Relaxed surfaces of ScBi3S6 (P21/m)

Miller indices refer to the conventional cell with roughly a = 11.2 Å, b = 4.0 Å, c = 10.7 Å, beta = 89.0°. A slab's termination, or an adsorbate's site, needn't be the most stable one. Unless it was free, the lattice is the bulk crystal's, which may come from another functional.

A (100) slab (6 Bi, 12 S and 2 Sc atoms), relaxed in r2SCAN with the first 6 atoms held:
20
Lattice="3.9503 0 0 0 10.677 0 0 0 25.4279" pbc="T T F"
S 2.963 0.707 10.881
Bi 2.963 4.85 11.534
S 0.988 3.152 12.057
S 2.963 8.834 12.771
Bi 0.988 10.642 13.428
S 0.988 6.009 13.912
S 2.963 7.916 6.908
Bi 0.988 6.436 7.809
S 0.988 0.065 8.115
S 2.963 3.797 9.104
Sc 2.963 9.492 9.136
Sc 0.988 1.96 9.736
S 0.988 7.679 10.001
S 2.963 1.687 14.865
Bi 2.963 7.47 15.035
S 0.988 9.457 15.814
Bi 0.988 3.935 15.979
S 2.963 5.212 17.146
Bi 2.963 0.601 17.175
S 0.988 2.156 18.097

A (20-1) slab (18 Bi, 36 S and 6 Sc atoms), relaxed in r2SCAN with the first 22 atoms held:
60
Lattice="3.9503 0 0 0 24.2877 0 0 0 29.2483" pbc="T T F"
S 2.963 9.143 11.914
S 0.988 5.681 12.392
Bi 2.963 13.737 12.995
Bi 2.963 18.044 13.243
S 0.988 11.83 13.251
S 0.988 15.853 13.587
Sc 2.963 4.208 13.737
S 0.988 19.794 13.679
S 2.963 1.608 13.912
Bi 0.988 7.725 13.998
S 0.988 23.185 14.001
S 2.963 6.462 15.247
S 0.988 3.751 15.337
Bi 2.963 21.922 15.25
Sc 0.988 1.151 15.511
S 2.963 9.853 15.57
S 2.963 13.794 15.662
Bi 0.988 11.603 16.005
S 2.963 17.817 15.998
Bi 0.988 15.91 16.253
S 2.963 23.966 16.856
S 0.988 20.504 17.335
S 0.988 14.428 7.351
S 0.988 21.394 8.275
Bi 2.963 23.241 8.287
S 0.988 5.068 8.393
Bi 2.963 3.371 8.46
Bi 0.988 16.637 8.547
S 0.988 1.064 8.705
S 2.963 11.043 8.905
Sc 2.963 13.465 8.94
S 0.988 8.425 8.995
S 2.963 15.905 10.081
Bi 2.963 7.179 10.2
Sc 0.988 10.587 10.474
S 2.963 19.24 10.474
S 0.988 13.227 10.563
S 2.963 23.273 10.859
Bi 0.988 20.922 10.985
S 2.963 3.014 11.072
Bi 0.988 1.06 11.358
Bi 2.963 4.3 17.89
S 0.988 2.345 18.176
Bi 2.963 8.725 18.263
S 0.988 6.374 18.389
S 2.963 16.42 18.685
S 0.988 10.407 18.775
Sc 2.963 19.06 18.775
Bi 0.988 22.468 19.048
S 0.988 13.742 19.167
Sc 0.988 16.182 20.309
S 0.988 18.604 20.343
S 2.963 21.222 20.253
S 2.963 4.295 20.543
Bi 2.963 13.01 20.702
Bi 0.988 1.989 20.789
S 2.963 0.291 20.855
Bi 0.988 6.406 20.961
S 2.963 8.253 20.973
S 2.963 15.219 21.898

A (201) slab (18 Bi, 36 S and 6 Sc atoms), relaxed in r2SCAN with the first 22 atoms held:
60
Lattice="3.9503 0 0 0 23.9779 0 0 0 29.3949" pbc="T T F"
S 0.988 2.876 11.933
S 2.963 5.752 12.456
Sc 0.988 17.899 12.953
S 2.963 19.841 13.406
Bi 0.988 22.362 13.395
S 2.963 16.322 13.481
S 0.988 10.152 13.638
S 2.963 0.129 13.729
Bi 2.963 3.586 14.012
S 2.963 13.183 13.955
Bi 0.988 7.275 14.068
Bi 2.963 10.783 15.327
S 0.988 4.876 15.44
Bi 0.988 14.472 15.383
S 0.988 17.93 15.666
S 2.963 7.906 15.757
S 0.988 1.737 15.914
Bi 2.963 19.674 16
S 0.988 22.195 15.989
Sc 2.963 0.159 16.442
S 0.988 12.306 16.939
S 2.963 15.183 17.462
S 2.963 20.289 7.513
S 2.963 7.217 7.941
Sc 0.988 8.594 8.321
S 0.988 0.703 8.413
S 2.963 10.594 8.439
Bi 0.988 13.05 8.398
S 2.963 14.763 8.658
S 2.963 3.751 8.905
Bi 0.988 21.916 8.961
Bi 2.963 18.439 9.181
Bi 2.963 1.339 10.111
Bi 0.988 4.92 10.309
S 0.988 19.497 10.625
S 2.963 22.424 10.719
S 0.988 8.552 10.803
S 0.988 12.776 10.943
S 0.988 16.268 10.908
Bi 2.963 10.378 11.061
Sc 2.963 14.775 11.453
Sc 0.988 3.283 17.942
Bi 0.988 7.681 18.334
S 2.963 1.791 18.487
S 2.963 5.282 18.452
S 2.963 9.506 18.592
S 0.988 19.612 18.676
S 2.963 22.539 18.77
Bi 2.963 13.138 19.086
Bi 0.988 16.72 19.284
Bi 0.988 23.597 20.214
Bi 2.963 20.12 20.434
S 0.988 14.307 20.49
S 0.988 3.296 20.737
Bi 2.963 5.009 20.997
S 0.988 7.464 20.956
S 2.963 17.355 20.982
Sc 2.963 9.465 21.074
S 0.988 10.841 21.454
S 0.988 21.747 21.882
